Relaxed structures: ZnAlPS

Biaxial strain was applied to ZnAlPS in the (10-10) plane. Positive strain is tensile. Indices refer to the conventional cell of the ordered crystal (R3m). The atoms and the rest of the lattice relaxed, so that the only stress is the imposed one.

ZnAlPS (R3m), -1% biaxial strain in the (10-10) plane, relaxed in r2SCAN (VASP):
{"group": "Cm", "cell": {"a": 6.705, "b": 3.805, "c": 6.592, "beta": 110.19}, "sites": [["Al", "2a", 0.0033, 0.5, 0.5085], ["P", "2a", 0.375, 0.5, 0.6274], ["S", "2a", 0.3788, 0, 0.1381], ["Zn", "2a", 0.0015, 0, 0.0019]]}

ZnAlPS (R3m), -1% biaxial strain in the (10-10) plane, relaxed in PBEsol (Quantum ESPRESSO):
{"group": "Cm", "cell": {"a": 6.685, "b": 3.792, "c": 6.568, "beta": 110.21}, "sites": [["Al", "2a", 0.4967, 0, 0.4919], ["P", "2a", 0.1246, 0, 0.3714], ["S", "2a", 0.122, 0.5, 0.864], ["Zn", "2a", 0.4981, 0.5, 0.9968]]}

ZnAlPS (R3m), +1% biaxial strain in the (10-10) plane, relaxed in r2SCAN (VASP):
{"group": "Cm", "cell": {"a": 6.609, "b": 3.882, "c": 6.673, "beta": 108.94}, "sites": [["Al", "2a", 0.0024, 0.5, 0.5073], ["P", "2a", 0.3774, 0.5, 0.6284], ["S", "2a", 0.3803, 0, 0.1402], ["Zn", "2a", 0.4985, 0.5, 0.9998]]}

ZnAlPS (R3m), +1% biaxial strain in the (10-10) plane, relaxed in PBEsol (Quantum ESPRESSO):
{"group": "Cm", "cell": {"a": 6.585, "b": 3.868, "c": 6.647, "beta": 108.91}, "sites": [["Al", "2a", 0.4984, 0, 0.4931], ["P", "2a", 0.1227, 0, 0.3702], ["S", "2a", 0.12, 0.5, 0.862], ["Zn", "2a", 0.0003, 0, 0.9989]]}

ZnAlPS (R3m), +2% biaxial strain in the (10-10) plane, relaxed in r2SCAN (VASP):
{"group": "Cm", "cell": {"a": 6.565, "b": 3.921, "c": 6.715, "beta": 108.33}, "sites": [["Al", "2a", 0.0016, 0.5, 0.5068], ["P", "2a", 0.3781, 0.5, 0.6289], ["S", "2a", 0.3812, 0, 0.1412], ["Zn", "2a", 0.4977, 0.5, 0.9989]]}

ZnAlPS (R3m), +2% biaxial strain in the (10-10) plane, relaxed in PBEsol (Quantum ESPRESSO):
{"group": "Cm", "cell": {"a": 6.537, "b": 3.907, "c": 6.687, "beta": 108.27}, "sites": [["Al", "2a", 0.4992, 0, 0.4936], ["P", "2a", 0.1219, 0, 0.3697], ["S", "2a", 0.1191, 0.5, 0.861], ["Zn", "2a", 0.0012, 0, 0.9998]]}

ZnAlPS (R3m), +2% biaxial strain in the (10-10) plane, other dimensions held, relaxed in r2SCAN (VASP):
{"group": "Cm", "cell": {"a": 6.657, "b": 3.921, "c": 6.75, "beta": 109.19}, "sites": [["Al", "2a", 0.0018, 0.5, 0.5073], ["P", "2a", 0.3773, 0.5, 0.6282], ["S", "2a", 0.3809, 0, 0.141], ["Zn", "2a", 0.4986, 0.5, 0.9992]]}
